Relaxed structures from a DFT study of Ruddlesden-Popper Ba3Ti2O7; (001) film at -2% biaxial strain

They can include metastable forms, forms that only their symmetry keeps from distorting, and reference structures, such as a clean host or a free molecule. Many lattices were held, and may come from another functional. Learned potentials proposed many of the starting structures, and made any amorphous part.

A crystal, started in the Ruddlesden–Popper n = 2 structure (Ba3Ti2O7), relaxed in PBEsol while clamped as a (001) film:
{"group": "I4/mmm", "cell": {"a": 3.915, "c": 21.424}, "sites": [["Ba", "2b", 0, 0, 0.5], ["Ba", "4e", 0, 0, 0.3161], ["O", "2a", 0, 0, 0], ["O", "4e", 0, 0, 0.1864], ["O", "8g", 0, 0.5, 0.0945], ["Ti", "4e", 0, 0, 0.0951]]}

A crystal, started in the Ruddlesden–Popper n = 2 structure (Ba3Ti2O7), relaxed in r2SCAN+rVV10 while clamped as a (001) film:
{"group": "I4/mmm", "cell": {"a": 3.93, "c": 21.509}, "sites": [["Ba", "2b", 0, 0, 0.5], ["Ba", "4e", 0, 0, 0.3157], ["O", "2a", 0, 0, 0], ["O", "4e", 0, 0, 0.186], ["O", "8g", 0, 0.5, 0.0945], ["Ti", "4e", 0, 0, 0.0949]]}

A crystal, started in the Ruddlesden–Popper n = 2 structure (Ba3Ti2O7), relaxed in LDA while clamped as a (001) film:
{"group": "I4/mmm", "cell": {"a": 3.868, "c": 21.274}, "sites": [["Ba", "2b", 0, 0, 0.5], ["Ba", "4e", 0, 0, 0.3156], ["O", "2a", 0, 0, 0], ["O", "4e", 0, 0, 0.1866], ["O", "8g", 0, 0.5, 0.0946], ["Ti", "4e", 0, 0, 0.0951]]}
